Relaxed structures from a DFT study of an adlayer of atomic Cl on Mo(321)

They can include metastable forms and reference structures, such as a clean host or a free molecule. Learned potentials proposed many of the starting structures, and made any amorphous part.

A slab (Cl15Mo66), relaxed in rev-vdW-DF2 with the first 30 atoms held:
81
Lattice="9.9571 0 0 -1.9914 11.1768 0 0 0 25" pbc="T T F"
Mo 0 0 6
Mo 7.966 1.863 6
Mo 5.974 3.726 6
Mo 3.983 5.588 6
Mo 1.991 7.451 6
Mo 0 9.314 6
Mo 2.987 0.532 6.841
Mo 0.996 2.395 6.841
Mo 8.961 4.258 6.841
Mo 6.97 6.121 6.841
Mo 4.978 7.983 6.841
Mo 2.987 9.846 6.841
Mo 5.974 1.065 7.683
Mo 3.983 2.927 7.683
Mo 1.991 4.79 7.683
Mo 0 6.653 7.683
Mo 7.966 8.516 7.683
Mo 5.974 10.379 7.683
Mo 8.961 1.597 8.525
Mo 6.97 3.46 8.525
Mo 4.978 5.322 8.525
Mo 2.987 7.185 8.525
Mo 0.996 9.048 8.525
Mo -0.996 10.911 8.525
Mo 3.983 0.266 9.366
Mo 1.991 2.129 9.366
Mo 0 3.992 9.366
Mo 7.966 5.854 9.366
Mo 5.974 7.717 9.366
Mo 3.983 9.58 9.366
Mo 6.984 0.799 10.209
Mo 4.992 2.675 10.194
Mo 3.001 4.525 10.209
Mo 1.009 6.401 10.194
Mo -0.982 8.251 10.209
Mo 6.984 10.126 10.195
Mo 7.994 3.183 11.036
Mo 4.011 6.909 11.036
Mo 0.028 10.634 11.037
Mo 0.03 1.307 11.073
Mo 6.004 5.033 11.073
Mo 2.021 8.759 11.073
Mo 5.027 0.019 11.881
Mo 3.003 1.847 11.902
Mo 1.044 3.745 11.882
Mo -0.979 5.573 11.902
Mo 7.018 7.47 11.882
Mo 4.995 9.298 11.902
Mo 8.031 0.395 12.776
Mo 6.035 2.282 12.75
Mo 4.048 4.12 12.776
Mo 2.052 6.006 12.75
Mo 0.065 7.846 12.776
Mo 8.027 9.732 12.751
Mo 1.014 1.158 13.474
Mo 8.97 2.947 13.504
Mo 6.989 4.884 13.474
Mo 4.988 6.672 13.504
Mo 3.007 8.609 13.474
Mo 1.005 10.398 13.505
Mo 1.884 3.466 14.39
Mo 7.859 7.193 14.39
Mo 3.875 10.92 14.385
Mo 3.955 1.491 14.459
Mo -0.024 5.216 14.459
Mo 5.948 8.941 14.46
Cl 7.016 2.991 14.924
Cl 3.034 6.716 14.923
Cl -0.949 10.442 14.925
Cl 8.076 0.105 15.236
Cl 4.095 3.834 15.235
Cl 0.113 7.559 15.235
Cl 0.028 2.151 15.566
Cl 6.004 5.876 15.566
Cl 2.025 9.601 15.567
Cl 5.492 1.036 16.421
Cl 1.511 4.763 16.423
Cl 7.487 8.489 16.423
Cl 2.63 1.441 16.547
Cl 8.605 5.163 16.546
Cl 4.625 8.877 16.55

A slab (Cl15Mo66), relaxed in rev-vdW-DF2 with the first 30 atoms held:
81
Lattice="9.9571 0 0 -1.9914 11.1768 0 0 0 25" pbc="T T F"
Mo 0 0 6
Mo 7.966 1.863 6
Mo 5.974 3.726 6
Mo 3.983 5.588 6
Mo 1.991 7.451 6
Mo 0 9.314 6
Mo 2.987 0.532 6.841
Mo 0.996 2.395 6.841
Mo 8.961 4.258 6.841
Mo 6.97 6.121 6.841
Mo 4.978 7.983 6.841
Mo 2.987 9.846 6.841
Mo 5.974 1.065 7.683
Mo 3.983 2.927 7.683
Mo 1.991 4.79 7.683
Mo 0 6.653 7.683
Mo 7.966 8.516 7.683
Mo 5.974 10.379 7.683
Mo 8.961 1.597 8.525
Mo 6.97 3.46 8.525
Mo 4.978 5.322 8.525
Mo 2.987 7.185 8.525
Mo 0.996 9.048 8.525
Mo -0.996 10.911 8.525
Mo 3.983 0.266 9.366
Mo 1.991 2.129 9.366
Mo 0 3.992 9.366
Mo 7.966 5.854 9.366
Mo 5.974 7.717 9.366
Mo 3.983 9.58 9.366
Mo 6.987 0.802 10.24
Mo 4.986 2.665 10.191
Mo 3.002 4.531 10.178
Mo 1.023 6.413 10.175
Mo -0.997 8.266 10.2
Mo 6.991 10.109 10.191
Mo 7.97 3.18 11.024
Mo 0.034 1.294 11.071
Mo 5.997 5.057 11.06
Mo 4.048 6.9 11.091
Mo 2.033 8.757 11.069
Mo 0.03 10.616 11.083
Mo 1.013 3.74 11.834
Mo -0.934 5.6 11.773
Mo 4.975 0.034 11.91
Mo 2.979 1.862 11.886
Mo 4.992 9.298 11.942
Mo 7.029 7.446 11.968
Mo 7.993 0.454 12.679
Mo 3.998 4.136 12.719
Mo 2.049 6.013 12.696
Mo 5.947 2.363 12.759
Mo 0.041 7.879 12.793
Mo 8.001 9.779 12.798
Mo 9.057 2.958 13.43
Mo 1.045 1.097 13.544
Mo 7.208 4.932 13.543
Mo 3.016 8.585 13.489
Mo 1.064 10.442 13.476
Mo 5.126 6.676 13.702
Mo -0.339 5.604 14.293
Mo 1.751 3.556 14.355
Mo 5.854 9.131 14.366
Mo 3.825 1.636 14.461
Mo 3.892 10.992 14.592
Cl 7.297 1.784 14.703
Cl 5.135 4.528 14.833
Cl 2.932 6.597 14.855
Mo 7.817 7.373 15.221
Cl 0.205 7.807 15.228
Cl 7.965 9.781 15.223
Cl 0.046 2.115 15.621
Cl 2.291 0.115 15.684
Cl 2.611 9.377 15.823
Cl 7.815 5.022 15.985
Cl 5.537 7.316 16.096
Cl 3.074 3.084 16.318
Cl 0.916 4.98 16.28
Cl 5.417 10.405 16.45
Cl 5.153 1.163 16.498
Cl 8.219 7.744 17.565

A slab (Cl15Mo66), relaxed in rev-vdW-DF2 with the first 30 atoms held:
81
Lattice="9.9571 0 0 -1.9914 11.1768 0 0 0 25" pbc="T T F"
Mo 0 0 6
Mo 7.966 1.863 6
Mo 5.974 3.726 6
Mo 3.983 5.588 6
Mo 1.991 7.451 6
Mo 0 9.314 6
Mo 2.987 0.532 6.841
Mo 0.996 2.395 6.841
Mo 8.961 4.258 6.841
Mo 6.97 6.121 6.841
Mo 4.978 7.983 6.841
Mo 2.987 9.846 6.841
Mo 5.974 1.065 7.683
Mo 3.983 2.927 7.683
Mo 1.991 4.79 7.683
Mo 0 6.653 7.683
Mo 7.966 8.516 7.683
Mo 5.974 10.379 7.683
Mo 8.961 1.597 8.525
Mo 6.97 3.46 8.525
Mo 4.978 5.322 8.525
Mo 2.987 7.185 8.525
Mo 0.996 9.048 8.525
Mo -0.996 10.911 8.525
Mo 3.983 0.266 9.366
Mo 1.991 2.129 9.366
Mo 0 3.992 9.366
Mo 7.966 5.854 9.366
Mo 5.974 7.717 9.366
Mo 3.983 9.58 9.366
Mo 4.991 2.658 10.217
Mo 3.001 4.525 10.175
Mo 1.021 6.413 10.173
Mo -0.995 8.272 10.197
Mo 6.997 10.11 10.192
Mo 6.99 0.802 10.251
Mo 7.971 3.175 11.028
Mo 5.995 5.04 11.039
Mo 0.045 1.296 11.073
Mo 4.042 6.897 11.059
Mo 2.026 8.764 11.067
Mo 0.03 10.627 11.107
Mo 0.995 3.738 11.841
Mo -0.955 5.605 11.766
Mo 4.98 0.035 11.926
Mo 2.988 1.878 11.931
Mo 7.035 7.457 11.939
Mo 4.991 9.296 11.935
Mo 8.008 0.426 12.676
Mo 3.939 4.176 12.682
Mo 2.017 6.021 12.676
Mo 5.982 2.375 12.821
Mo 0.038 7.907 12.801
Mo 8.006 9.78 12.82
Mo 9.056 2.974 13.423
Mo 3.018 8.529 13.442
Mo 7.177 4.968 13.499
Mo 1.128 10.454 13.513
Mo 1.047 1.15 13.565
Mo 5.132 6.675 13.605
Mo -0.377 5.619 14.28
Mo 1.705 3.62 14.416
Mo 5.82 9.075 14.366
Mo 3.811 1.864 14.641
Mo 3.833 11.022 14.595
Cl 7.389 1.614 14.736
Cl 5.238 3.852 14.763
Cl 2.959 6.525 14.848
Mo 7.767 7.369 15.218
Cl 0.149 7.798 15.226
Cl 7.918 9.806 15.266
Cl 2.271 0.266 15.602
Cl 2.421 9.425 15.648
Cl 0.028 2.182 15.658
Cl 7.747 5.008 15.937
Cl 5.5 7.13 16.049
Cl 0.831 5.053 16.322
Cl 2.992 3.191 16.494
Cl 5.25 10.218 16.467
Cl 5.119 1.138 16.573
Cl 8.149 7.701 17.567

A slab (Cl16Mo66), relaxed in rev-vdW-DF2 with the first 30 atoms held:
82
Lattice="9.9571 0 0 -1.9914 11.1768 0 0 0 25" pbc="T T F"
Mo 0 0 6
Mo 7.966 1.863 6
Mo 5.974 3.726 6
Mo 3.983 5.588 6
Mo 1.991 7.451 6
Mo 0 9.314 6
Mo 2.987 0.532 6.841
Mo 0.996 2.395 6.841
Mo 8.961 4.258 6.841
Mo 6.97 6.121 6.841
Mo 4.978 7.983 6.841
Mo 2.987 9.846 6.841
Mo 5.974 1.065 7.683
Mo 3.983 2.927 7.683
Mo 1.991 4.79 7.683
Mo 0 6.653 7.683
Mo 7.966 8.516 7.683
Mo 5.974 10.379 7.683
Mo 8.961 1.597 8.525
Mo 6.97 3.46 8.525
Mo 4.978 5.322 8.525
Mo 2.987 7.185 8.525
Mo 0.996 9.048 8.525
Mo -0.996 10.911 8.525
Mo 3.983 0.266 9.366
Mo 1.991 2.129 9.366
Mo 0 3.992 9.366
Mo 7.966 5.854 9.366
Mo 5.974 7.717 9.366
Mo 3.983 9.58 9.366
Mo 6.971 0.805 10.187
Mo 4.994 2.65 10.197
Mo 3.005 4.53 10.193
Mo 1.003 6.392 10.213
Mo -0.971 8.266 10.187
Mo 6.99 10.129 10.198
Mo 0.023 1.319 11.036
Mo 6.024 5.049 11.027
Mo 4.002 6.883 11.045
Mo 7.999 3.171 11.072
Mo 2.011 8.758 11.073
Mo 0.037 10.612 11.074
Mo 3.021 1.859 11.902
Mo 1.008 3.714 11.874
Mo -0.914 5.623 11.921
Mo 6.996 7.465 11.858
Mo 4.983 9.355 11.871
Mo 2.996 11.169 11.965
Mo 6.049 2.284 12.739
Mo 4.073 4.161 12.7
Mo 8.028 9.758 12.743
Mo 7.992 0.452 12.761
Mo 2.052 5.963 12.829
Mo 0.078 7.88 12.776
Mo 5.041 6.737 13.411
Mo 0.976 1.05 13.493
Mo 8.999 3.064 13.479
Mo 7.062 4.855 13.482
Mo 3.045 8.507 13.493
Mo 1.012 10.419 13.565
Mo 5.763 9.151 14.297
Mo 3.838 1.662 14.365
Mo 1.861 3.534 14.36
Mo 7.818 7.233 14.353
Cl 8.951 1.141 14.92
Cl 5.069 4.85 14.857
Mo 3.593 10.95 14.894
Cl 6.072 2.067 15.159
Mo -0.045 5.234 15.189
Cl -0.004 7.588 15.188
Cl 7.905 9.553 15.203
Cl 2.255 5.767 15.297
Cl 2.058 9.294 15.544
Cl 2.051 0.336 15.597
Cl 7.91 4.059 15.616
Cl 4.376 7.622 15.575
Cl 3.419 3.049 16.311
Cl 0.572 3.193 16.448
Cl 5.324 10.307 16.451
Cl 7.068 6.884 16.611
Cl 4.759 0.394 17.208
Cl -0.038 5.893 17.524

A slab (Cl16Mo66), relaxed in rev-vdW-DF2 with the first 30 atoms held:
82
Lattice="9.9571 0 0 -1.9914 11.1768 0 0 0 25" pbc="T T F"
Mo 0 0 6
Mo 7.966 1.863 6
Mo 5.974 3.726 6
Mo 3.983 5.588 6
Mo 1.991 7.451 6
Mo 0 9.314 6
Mo 2.987 0.532 6.841
Mo 0.996 2.395 6.841
Mo 8.961 4.258 6.841
Mo 6.97 6.121 6.841
Mo 4.978 7.983 6.841
Mo 2.987 9.846 6.841
Mo 5.974 1.065 7.683
Mo 3.983 2.927 7.683
Mo 1.991 4.79 7.683
Mo 0 6.653 7.683
Mo 7.966 8.516 7.683
Mo 5.974 10.379 7.683
Mo 8.961 1.597 8.525
Mo 6.97 3.46 8.525
Mo 4.978 5.322 8.525
Mo 2.987 7.185 8.525
Mo 0.996 9.048 8.525
Mo -0.996 10.911 8.525
Mo 3.983 0.266 9.366
Mo 1.991 2.129 9.366
Mo 0 3.992 9.366
Mo 7.966 5.854 9.366
Mo 5.974 7.717 9.366
Mo 3.983 9.58 9.366
Mo 6.992 0.81 10.189
Mo 4.998 2.69 10.178
Mo 2.979 4.527 10.201
Mo 1.016 6.378 10.201
Mo -0.98 8.243 10.187
Mo 6.984 10.129 10.185
Mo 4.016 6.884 11.046
Mo 0.01 10.63 11.041
Mo 0.029 1.327 11.086
Mo 8.022 3.187 11.092
Mo 6.005 5.018 11.058
Mo 2.033 8.739 11.056
Mo 5.018 0.02 11.836
Mo 3.023 1.837 11.81
Mo -0.974 5.558 11.947
Mo 6.981 7.462 11.874
Mo 4.988 9.325 11.88
Mo 1.039 3.738 11.985
Mo 6.036 2.26 12.698
Mo 0.063 7.88 12.663
Mo 7.988 9.765 12.718
Mo 8.037 0.42 12.761
Mo 4.011 4.114 12.804
Mo 2.062 5.996 12.817
Mo 4.997 6.712 13.437
Mo 3.026 8.556 13.449
Mo 1.093 10.365 13.446
Mo 6.987 4.894 13.547
Mo 1.186 1.194 13.704
Mo 9.071 2.973 13.664
Mo 3.655 1.86 14.312
Mo 7.778 7.214 14.311
Mo 5.832 9.019 14.447
Mo 3.801 10.942 14.362
Mo -0.051 5.497 14.632
Cl 6.885 2.892 14.845
Cl -0.893 10.295 14.812
Cl 8.955 0.947 14.94
Cl -0.029 7.803 15.036
Mo 1.918 3.721 15.229
Cl 4.277 4.079 15.235
Cl 2.141 6.093 15.235
Cl 2.134 9.53 15.597
Cl 4.493 7.418 15.779
Cl 6.913 5.575 15.944
Cl -0.392 3.568 16.031
Cl 1.894 1.5 16.114
Cl 4.957 1.199 16.27
Cl 5.101 10.403 16.347
Cl 7.345 8.536 16.355
Cl -0.233 6.17 17.233
Cl 2.358 4.109 17.555

A slab (Cl16Mo66), relaxed in rev-vdW-DF2 with the first 30 atoms held:
82
Lattice="9.9571 0 0 -1.9914 11.1768 0 0 0 25" pbc="T T F"
Mo 0 0 6
Mo 7.966 1.863 6
Mo 5.974 3.726 6
Mo 3.983 5.588 6
Mo 1.991 7.451 6
Mo 0 9.314 6
Mo 2.987 0.532 6.841
Mo 0.996 2.395 6.841
Mo 8.961 4.258 6.841
Mo 6.97 6.121 6.841
Mo 4.978 7.983 6.841
Mo 2.987 9.846 6.841
Mo 5.974 1.065 7.683
Mo 3.983 2.927 7.683
Mo 1.991 4.79 7.683
Mo 0 6.653 7.683
Mo 7.966 8.516 7.683
Mo 5.974 10.379 7.683
Mo 8.961 1.597 8.525
Mo 6.97 3.46 8.525
Mo 4.978 5.322 8.525
Mo 2.987 7.185 8.525
Mo 0.996 9.048 8.525
Mo -0.996 10.911 8.525
Mo 3.983 0.266 9.366
Mo 1.991 2.129 9.366
Mo 0 3.992 9.366
Mo 7.966 5.854 9.366
Mo 5.974 7.717 9.366
Mo 3.983 9.58 9.366
Mo 6.989 0.808 10.198
Mo 5.001 2.683 10.181
Mo 2.984 4.521 10.192
Mo 1.016 6.39 10.189
Mo -0.978 8.256 10.204
Mo 6.979 10.132 10.185
Mo 4.017 6.889 11.038
Mo 0.002 10.636 11.045
Mo 0.023 1.331 11.109
Mo 8.019 3.176 11.106
Mo 6.007 5.019 11.052
Mo 2.026 8.745 11.063
Mo 5.008 0.017 11.847
Mo 3.019 1.829 11.819
Mo 1.052 3.718 11.947
Mo -0.986 5.571 11.89
Mo 6.972 7.479 11.873
Mo 4.984 9.333 11.884
Mo 6.039 2.255 12.716
Mo 2.082 6.023 12.74
Mo 0.024 7.896 12.71
Mo 7.982 9.781 12.747
Mo 8.039 0.419 12.798
Mo 4.024 4.109 12.779
Mo 5.001 6.711 13.426
Mo 3.002 8.538 13.46
Mo 1.073 10.334 13.472
Mo 6.996 4.926 13.557
Mo 9.089 3.016 13.722
Mo 1.164 1.171 13.75
Mo -0.016 5.46 14.239
Mo 3.635 1.873 14.332
Mo 7.768 7.242 14.343
Mo 3.769 10.938 14.367
Mo 5.81 9.022 14.452
Cl -0.881 10.238 14.841
Cl 6.888 2.922 14.855
Cl 8.971 0.994 15.007
Mo 1.905 3.732 15.198
Cl 4.274 4.093 15.213
Cl 2.111 6.081 15.168
Cl -0.133 7.563 15.384
Cl 2.095 9.49 15.591
Cl 4.48 7.384 15.761
Cl 7.04 5.604 16.002
Cl 1.853 1.528 16.134
Cl -0.37 3.847 16.088
Cl 4.935 1.198 16.264
Cl 5.06 10.401 16.343
Cl 7.272 8.57 16.372
Cl 2.345 4.195 17.516
Cl -0.027 7.06 17.983

A slab (Cl16Mo66), relaxed in rev-vdW-DF2 with the first 30 atoms held:
82
Lattice="9.9571 0 0 -1.9914 11.1768 0 0 0 25" pbc="T T F"
Mo 0 0 6
Mo 7.966 1.863 6
Mo 5.974 3.726 6
Mo 3.983 5.588 6
Mo 1.991 7.451 6
Mo 0 9.314 6
Mo 2.987 0.532 6.841
Mo 0.996 2.395 6.841
Mo 8.961 4.258 6.841
Mo 6.97 6.121 6.841
Mo 4.978 7.983 6.841
Mo 2.987 9.846 6.841
Mo 5.974 1.065 7.683
Mo 3.983 2.927 7.683
Mo 1.991 4.79 7.683
Mo 0 6.653 7.683
Mo 7.966 8.516 7.683
Mo 5.974 10.379 7.683
Mo 8.961 1.597 8.525
Mo 6.97 3.46 8.525
Mo 4.978 5.322 8.525
Mo 2.987 7.185 8.525
Mo 0.996 9.048 8.525
Mo -0.996 10.911 8.525
Mo 3.983 0.266 9.366
Mo 1.991 2.129 9.366
Mo 0 3.992 9.366
Mo 7.966 5.854 9.366
Mo 5.974 7.717 9.366
Mo 3.983 9.58 9.366
Mo 6.989 0.798 10.233
Mo 4.992 2.658 10.218
Mo 3.002 4.543 10.184
Mo 1.002 6.4 10.188
Mo -0.97 8.245 10.167
Mo 6.993 10.12 10.207
Mo 4.002 6.895 11.046
Mo 0.019 1.318 11.069
Mo 7.985 3.17 11.077
Mo 6.023 5.015 11.06
Mo 2.014 8.757 11.059
Mo 0.044 10.636 11.062
Mo 1.014 3.745 11.817
Mo 4.993 0.021 11.937
Mo 2.996 1.881 11.913
Mo -0.954 5.609 11.921
Mo 6.964 7.452 11.872
Mo 4.974 9.322 11.908
Mo 8.003 9.736 12.601
Mo 3.963 4.237 12.705
Mo 0.05 7.938 12.748
Mo 7.976 0.419 12.773
Mo 5.939 2.299 12.784
Mo 2.016 6.088 12.814
Mo 1.063 1.118 13.539
Mo 9.152 3.115 13.54
Mo 7.092 4.906 13.524
Mo 4.985 6.683 13.453
Mo 3.064 8.598 13.486
Mo 1.056 10.435 13.474
Mo 7.75 7.291 14.35
Mo 1.665 3.752 14.367
Mo 5.745 9.182 14.603
Mo 3.61 1.753 14.691
Cl 5.089 3.555 14.724
Cl 7.446 10.755 14.713
Mo 3.684 11.085 14.716
Cl 7.281 1.6 14.763
Mo -0.197 5.651 14.907
Cl 2.127 5.923 15.242
Cl -0.125 8.071 15.164
Cl 0.194 2.2 15.625
Cl 6.205 5.874 15.609
Cl 4.218 7.675 15.56
Cl 2.125 0.139 15.653
Cl 8.181 4.065 15.656
Cl 2.21 9.495 15.653
Cl 2.796 3.244 16.541
Cl 7.238 8.425 16.505
Cl 5.079 10.401 16.624
Cl 4.914 1.176 16.68
Cl -0.117 5.856 17.316

A slab (Cl18Mo66), relaxed in rev-vdW-DF2 with the first 30 atoms held:
84
Lattice="9.9571 0 0 -1.9914 11.1768 0 0 0 25" pbc="T T F"
Mo 0 0 6
Mo 7.966 1.863 6
Mo 5.974 3.726 6
Mo 3.983 5.588 6
Mo 1.991 7.451 6
Mo 0 9.314 6
Mo 2.987 0.532 6.841
Mo 0.996 2.395 6.841
Mo 8.961 4.258 6.841
Mo 6.97 6.121 6.841
Mo 4.978 7.983 6.841
Mo 2.987 9.846 6.841
Mo 5.974 1.065 7.683
Mo 3.983 2.927 7.683
Mo 1.991 4.79 7.683
Mo 0 6.653 7.683
Mo 7.966 8.516 7.683
Mo 5.974 10.379 7.683
Mo 8.961 1.597 8.525
Mo 6.97 3.46 8.525
Mo 4.978 5.322 8.525
Mo 2.987 7.185 8.525
Mo 0.996 9.048 8.525
Mo -0.996 10.911 8.525
Mo 3.983 0.266 9.366
Mo 1.991 2.129 9.366
Mo 0 3.992 9.366
Mo 7.966 5.854 9.366
Mo 5.974 7.717 9.366
Mo 3.983 9.58 9.366
Mo 6.994 0.794 10.195
Mo 5.003 2.657 10.194
Mo 3.011 4.52 10.194
Mo 1.02 6.383 10.194
Mo -0.972 8.246 10.194
Mo 6.994 10.108 10.194
Mo 0.02 1.315 11.083
Mo 7.986 3.178 11.083
Mo 5.995 5.04 11.083
Mo 4.003 6.903 11.083
Mo 2.012 8.766 11.083
Mo 0.02 10.629 11.083
Mo 4.993 0.01 11.893
Mo 3.002 1.873 11.893
Mo 1.011 3.736 11.893
Mo -0.981 5.599 11.893
Mo 6.985 7.461 11.893
Mo 4.993 9.324 11.893
Mo 7.957 0.44 12.701
Mo 5.966 2.301 12.7
Mo 3.974 4.164 12.7
Mo 1.983 6.027 12.701
Mo -0.009 7.89 12.701
Mo 7.957 9.753 12.701
Mo 1.076 1.231 13.547
Mo 9.042 3.094 13.546
Mo 7.05 4.957 13.547
Mo 5.059 6.82 13.546
Mo 3.068 8.682 13.547
Mo 1.076 10.545 13.546
Cl 7.271 1.607 14.703
Mo 3.617 1.82 14.688
Cl 5.28 3.47 14.701
Mo 1.626 3.683 14.688
Cl 3.288 5.332 14.702
Mo -0.366 5.545 14.688
Cl 1.297 7.196 14.701
Mo 7.6 7.408 14.689
Cl -0.695 9.058 14.702
Mo 5.609 9.271 14.688
Cl 7.271 10.921 14.703
Mo 3.617 11.134 14.689
Cl 2.117 0.332 15.758
Cl 0.125 2.195 15.759
Cl 8.091 4.058 15.758
Cl 6.099 5.92 15.759
Cl 4.108 7.784 15.758
Cl 2.117 9.646 15.758
Cl 4.956 1.244 16.666
Cl 2.965 3.106 16.666
Cl 0.972 4.967 16.667
Cl -1.018 6.832 16.666
Cl 6.948 8.695 16.666
Cl 4.955 10.555 16.667

A slab (Cl18Mo66), relaxed in rev-vdW-DF2 with the first 30 atoms held:
84
Lattice="9.9571 0 0 -1.9914 11.1768 0 0 0 25" pbc="T T F"
Mo 0 0 6
Mo 7.966 1.863 6
Mo 5.974 3.726 6
Mo 3.983 5.588 6
Mo 1.991 7.451 6
Mo 0 9.314 6
Mo 2.987 0.532 6.841
Mo 0.996 2.395 6.841
Mo 8.961 4.258 6.841
Mo 6.97 6.121 6.841
Mo 4.978 7.983 6.841
Mo 2.987 9.846 6.841
Mo 5.974 1.065 7.683
Mo 3.983 2.927 7.683
Mo 1.991 4.79 7.683
Mo 0 6.653 7.683
Mo 7.966 8.516 7.683
Mo 5.974 10.379 7.683
Mo 8.961 1.597 8.525
Mo 6.97 3.46 8.525
Mo 4.978 5.322 8.525
Mo 2.987 7.185 8.525
Mo 0.996 9.048 8.525
Mo -0.996 10.911 8.525
Mo 3.983 0.266 9.366
Mo 1.991 2.129 9.366
Mo 0 3.992 9.366
Mo 7.966 5.854 9.366
Mo 5.974 7.717 9.366
Mo 3.983 9.58 9.366
Mo 6.98 0.803 10.188
Mo 4.989 2.666 10.188
Mo 2.997 4.529 10.188
Mo 1.006 6.391 10.188
Mo -0.986 8.254 10.188
Mo 6.98 10.117 10.188
Mo 0.033 1.313 11.067
Mo 7.999 3.175 11.067
Mo 6.008 5.038 11.066
Mo 4.016 6.901 11.066
Mo 2.025 8.764 11.067
Mo 0.033 10.626 11.067
Mo 3.03 1.857 11.883
Mo 1.039 3.719 11.883
Mo -0.952 5.582 11.882
Mo 7.013 7.444 11.883
Mo 5.021 9.307 11.884
Mo 3.03 11.17 11.883
Mo 8.023 0.369 12.729
Mo 6.031 2.232 12.729
Mo 4.041 4.096 12.729
Mo 2.049 5.958 12.729
Mo 0.057 7.82 12.729
Mo 8.023 9.683 12.729
Mo 1.083 1.087 13.593
Mo 9.049 2.95 13.593
Mo 7.056 4.812 13.593
Mo 5.065 6.675 13.594
Mo 3.075 8.538 13.593
Mo 1.082 10.4 13.592
Mo 3.869 1.617 14.425
Mo 1.874 3.482 14.427
Mo -0.114 5.342 14.427
Mo 7.85 7.207 14.425
Mo 5.859 9.069 14.427
Mo 3.868 10.931 14.427
Cl 8.975 0.948 14.826
Cl 6.984 2.81 14.826
Cl 4.992 4.673 14.827
Cl 3.001 6.536 14.827
Cl 1.009 8.399 14.826
Cl -0.982 10.262 14.827
Cl 1.862 1.589 15.961
Cl -0.131 3.45 15.965
Cl 7.835 5.314 15.96
Cl 5.844 7.176 15.962
Cl 3.852 9.039 15.963
Cl 1.861 10.902 15.962
Cl 6.699 0.624 16.609
Cl 4.708 2.487 16.61
Cl 2.717 4.351 16.61
Cl 0.726 6.215 16.607
Cl -1.265 8.079 16.608
Cl 6.7 9.94 16.609
